Relaxed structures: C2/c SrGeO3(11-1) on Pnma GeSe(001)

1 cell of SrGeO3(11-1) on 2 of GeSe(001), with [1-10] along [010]; the film is strained by +4.9% and −3.6% in the plane and +0.3% along its normal. The learned potential PET-MAD placed the film on the substrate, for up to three pairs of terminations. DFT then relaxed up to 6 Å on each side of the interface, with the rest of the substrate held and the rest of the film rigid, and the same atoms of each slab alone.

The interface (64 Ge, 72 O, 40 Se and 24 Sr atoms), relaxed in r2SCAN+rVV10:
200
Lattice="7.5709 0 0 0 10.9043 0 0 0 61.44" pbc="T T F"
Ge 2.84 0.512 6.893
Ge 6.625 0.512 6.893
Se 2.836 9.196 8.173
Se 6.622 9.196 8.173
Se 0.948 1.534 8.253
Se 4.733 1.534 8.253
Ge 0.944 4.102 8.718
Ge 4.729 4.102 8.718
Ge 0.943 9.579 9.853
Ge 4.728 9.579 9.853
Se 2.836 3.809 10.387
Se 6.622 3.809 10.387
Se 0.948 7.088 10.468
Se 4.733 7.088 10.468
Ge 2.839 1.29 11.039
Ge 6.625 1.29 11.039
Ge 2.841 6.818 12.163
Ge 6.627 6.818 12.163
Se 0.946 1.612 12.725
Se 4.732 1.612 12.725
Se 2.839 9.292 12.828
Se 6.625 9.292 12.828
Ge 0.946 4.108 13.308
Ge 4.732 4.108 13.308
Ge 0.946 9.56 14.531
Ge 4.732 9.56 14.531
Se 2.839 3.84 15.011
Se 6.625 3.84 15.011
Se 0.946 7.064 15.114
Se 4.732 7.064 15.114
Ge 2.839 1.344 15.594
Ge 6.625 1.344 15.594
Ge 2.839 6.796 16.816
Ge 6.625 6.796 16.816
Se 0.946 1.612 17.296
Se 4.732 1.612 17.296
Se 2.839 9.292 17.399
Se 6.625 9.292 17.399
Ge 0.946 4.108 17.879
Ge 4.732 4.108 17.879
Ge 0.946 9.56 19.102
Ge 4.732 9.56 19.102
Se 2.839 3.84 19.582
Se 6.625 3.84 19.582
Se 0.946 7.064 19.685
Se 4.732 7.064 19.685
Ge 2.839 1.344 20.165
Ge 6.625 1.344 20.165
Ge 2.839 6.796 21.387
Ge 6.625 6.796 21.387
Se 0.946 1.612 21.867
Se 4.732 1.612 21.867
Se 2.839 9.292 21.97
Se 6.625 9.292 21.97
Ge 0.946 4.108 22.45
Ge 4.732 4.108 22.45
Ge 0.946 9.56 23.673
Ge 4.732 9.56 23.673
Se 2.839 3.84 24.153
Se 6.625 3.84 24.153
Se 4.661 7.056 24.202
Se 0.935 7.072 24.301
Ge 6.681 1.337 24.741
Ge 2.819 1.336 24.768
Ge 6.536 6.893 25.945
Ge 2.84 6.853 25.981
Se 6.595 9.365 26.262
Se 0.955 1.648 26.502
Se 4.769 1.63 26.466
Se 2.828 9.382 26.628
Ge 1.005 4.149 26.985
Ge 4.758 4.17 27.057
Ge 4.903 10.035 27.904
Ge 1.116 9.677 28.536
Se 2.877 3.619 28.675
Se 6.691 3.785 28.74
Se 1.007 7.011 28.742
Se 4.707 7.013 28.968
Ge 2.806 5.676 30.034
O 2.396 10.062 29.971
Ge 6.685 5.988 30.063
Ge 1.817 0.334 31.134
O 0.038 0.156 31.274
O 2.048 2.005 31.298
Sr 7.222 2.755 31.749
Sr 3.664 8.339 31.727
O 4.806 3.683 31.922
O 5.777 9.109 32.325
O 2.651 10.556 32.592
Ge 6.578 10.572 32.643
Ge 5.068 4.928 33.045
O 4.686 6.594 33.09
O 5.878 1.133 33.216
O 6.877 4.892 33.311
Sr 3.47 2.046 33.488
Sr 7.148 7.455 33.677
O 1.067 2.852 34.024
O 2.188 8.235 33.956
O 0.115 10.057 33.989
Ge 1.904 9.928 34.109
Ge 0.37 4.294 34.634
O 4.285 4.356 34.583
O 1.114 5.714 35.224
O 2.328 0.158 35.302
Sr 3.368 6.652 35.496
Sr 7.244 1.184 35.609
O 6.014 7.554 35.785
O 6.834 3.791 35.965
O 4.674 2.072 36.066
Ge 5.029 3.739 36.106
Ge 5.681 8.797 36.917
O 6.085 10.448 36.946
O 3.881 8.776 37.106
O 4.67 4.934 37.276
Sr 3.467 0.476 37.425
Sr 7.335 5.903 37.506
O 0.875 1.462 37.715
O 2.015 6.905 37.848
O 6.458 8.231 38.443
Ge 2.785 8.293 38.464
Ge 1.266 2.636 38.885
O 0.906 4.295 38.908
O 3.067 2.55 39.061
O 2.054 9.705 39.091
Sr 3.479 5.145 39.426
Sr 7.265 10.596 39.425
O 4.9 0.584 39.764
O 3.887 7.74 39.791
O 6.045 5.994 39.944
Ge 5.688 7.654 39.965
Ge 4.17 1.998 40.389
O 0.496 2.056 40.407
O 4.938 3.389 41
O 6.08 8.825 41.136
Sr 7.19 4.389 41.346
Sr 3.488 9.816 41.426
O 2.281 5.355 41.574
O 3.074 1.519 41.747
Ge 1.273 1.493 41.933
O 0.878 10.745 41.908
Ge 1.922 6.549 42.742
O 2.326 8.199 42.772
O 0.122 6.527 42.932
O 0.911 2.684 43.102
Sr 3.576 3.654 43.332
Sr 7.279 9.131 43.25
O 4.686 10.117 43.541
O 5.827 4.656 43.674
O 2.699 5.982 44.268
Ge 6.597 6.044 44.289
Ge 5.077 0.387 44.711
O 4.718 2.046 44.733
O 6.878 0.301 44.886
O 5.865 7.456 44.916
Sr 7.291 2.896 45.251
Sr 3.505 8.347 45.251
O 0.128 5.491 45.616
O 1.141 9.239 45.59
O 2.286 3.745 45.769
Ge 1.929 5.404 45.791
Ge 0.411 10.653 46.214
O 4.308 10.712 46.232
O 1.179 1.14 46.826
O 2.321 6.576 46.962
Sr 3.431 2.14 47.172
Sr 7.3 7.567 47.252
O 6.093 3.106 47.399
O 6.886 10.175 47.573
O 4.69 8.495 47.733
Ge 5.085 10.148 47.759
Ge 5.737 4.283 48.595
O 6.106 5.942 48.621
O 3.931 4.229 48.779
O 4.772 0.49 48.892
Sr 3.517 6.858 49.063
Sr 7.404 1.376 49.181
O 0.98 7.923 49.26
O 2.071 2.315 49.462
O 6.438 3.634 50.131
Ge 2.814 3.714 50.09
Ge 1.319 8.993 50.533
O 2.098 5.14 50.719
O 3.113 8.912 50.677
O 1.008 10.688 50.715
Sr 3.63 0.527 50.97
Sr 7.276 5.982 51.32
O 4.886 6.914 51.44
O 3.821 3.07 51.455
Ge 5.642 3.128 51.681
O 6.086 1.484 51.769
O 0.568 8.281 51.979
Ge 4.196 8.379 52.034
O 5.017 9.833 52.339
O 5.832 4.401 52.781
Sr 3.455 5.376 52.885
Sr 7.164 10.524 52.91
O 3.189 7.855 53.391
O 1.153 6.146 53.555
Ge 1.372 7.847 53.619
O 0.814 9.171 54.502

The strained slab of C2/c SrGeO3(11-1) alone (24 Ge, 72 O and 24 Sr atoms), relaxed in r2SCAN+rVV10:
120
Lattice="7.5709 0 0 0 10.9043 0 0 0 38.4" pbc="T T F"
O 2.401 9.781 7.019
Ge 1.824 0.177 7.93
O 2.038 1.878 8.021
O 0.01 0.135 8.165
Sr 3.578 8.386 8.627
Sr 7.29 2.628 8.65
O 4.898 3.588 8.77
O 5.729 9.075 9.202
Ge 6.557 10.528 9.512
O 2.611 10.618 9.57
O 4.657 6.518 9.785
Ge 5.096 4.87 9.861
O 5.874 1.095 10.105
O 6.917 4.922 10.089
Sr 3.473 2.013 10.243
Sr 7.109 7.466 10.574
O 1.065 2.852 10.828
O 2.162 8.211 10.824
O 0.062 9.99 10.873
Ge 1.857 9.908 11.014
O 4.302 4.363 11.414
Ge 0.357 4.287 11.453
O 1.097 5.694 12.076
O 2.192 0.079 12.284
Sr 3.341 6.628 12.363
Sr 7.23 1.143 12.477
O 5.965 7.506 12.65
O 6.81 3.775 12.766
O 4.642 2.051 12.913
Ge 5.004 3.714 12.949
Ge 5.657 8.76 13.781
O 6.061 10.411 13.81
O 3.857 8.739 13.97
O 4.646 4.896 14.14
Sr 3.443 0.439 14.289
Sr 7.311 5.866 14.37
O 0.851 1.425 14.579
O 1.991 6.868 14.712
O 6.434 8.194 15.307
Ge 2.761 8.256 15.328
Ge 1.242 2.598 15.749
O 0.882 4.258 15.772
O 3.043 2.513 15.925
O 2.03 9.668 15.955
Sr 3.455 5.108 16.29
Sr 7.241 10.559 16.289
O 4.876 0.546 16.628
O 3.863 7.702 16.655
O 6.021 5.956 16.808
Ge 5.665 7.616 16.829
O 0.472 2.019 17.271
Ge 4.146 1.96 17.253
O 4.914 3.352 17.864
O 6.056 8.788 18
Sr 7.166 4.352 18.21
Sr 3.464 9.779 18.291
O 2.257 5.317 18.438
O 3.05 1.482 18.611
Ge 1.25 1.455 18.798
O 0.854 10.707 18.772
Ge 1.898 6.511 19.607
O 2.302 8.162 19.636
O 0.098 6.49 19.796
O 0.887 2.647 19.966
Sr 7.255 9.094 20.114
Sr 3.552 3.617 20.196
O 4.662 10.08 20.405
O 5.803 4.619 20.538
O 2.675 5.944 21.132
Ge 6.573 6.007 21.154
Ge 5.053 0.349 21.575
O 4.694 2.009 21.597
O 6.855 0.263 21.75
O 5.841 7.419 21.78
Sr 7.267 2.859 22.116
Sr 3.482 8.31 22.115
O 0.104 5.453 22.48
O 1.117 9.202 22.454
O 2.262 3.707 22.633
Ge 1.905 5.367 22.655
Ge 0.387 10.616 23.078
O 4.284 10.674 23.096
O 1.155 1.103 23.69
O 2.297 6.539 23.826
Sr 3.407 2.103 24.036
Sr 7.276 7.53 24.116
O 6.069 3.068 24.264
O 6.862 10.137 24.437
O 4.666 8.458 24.597
Ge 5.061 10.111 24.623
Ge 5.713 4.246 25.459
O 6.082 5.905 25.485
O 3.907 4.192 25.643
O 4.748 0.453 25.756
Sr 3.493 6.821 25.927
Sr 7.38 1.338 26.045
O 0.956 7.886 26.124
O 2.047 2.277 26.326
O 6.414 3.597 26.995
Ge 2.791 3.677 26.954
Ge 1.295 8.956 27.397
O 3.089 8.874 27.541
O 2.074 5.102 27.583
O 0.984 10.651 27.579
Sr 3.607 0.49 27.834
Sr 7.252 5.944 28.184
O 3.797 3.033 28.319
O 4.862 6.877 28.305
Ge 5.618 3.09 28.545
O 6.062 1.447 28.633
O 0.544 8.243 28.843
Ge 4.172 8.341 28.898
O 4.993 9.795 29.203
O 5.809 4.363 29.645
Sr 3.431 5.339 29.749
Sr 7.14 10.486 29.774
O 3.165 7.818 30.255
O 1.129 6.109 30.419
Ge 1.348 7.809 30.483
O 0.79 9.134 31.366
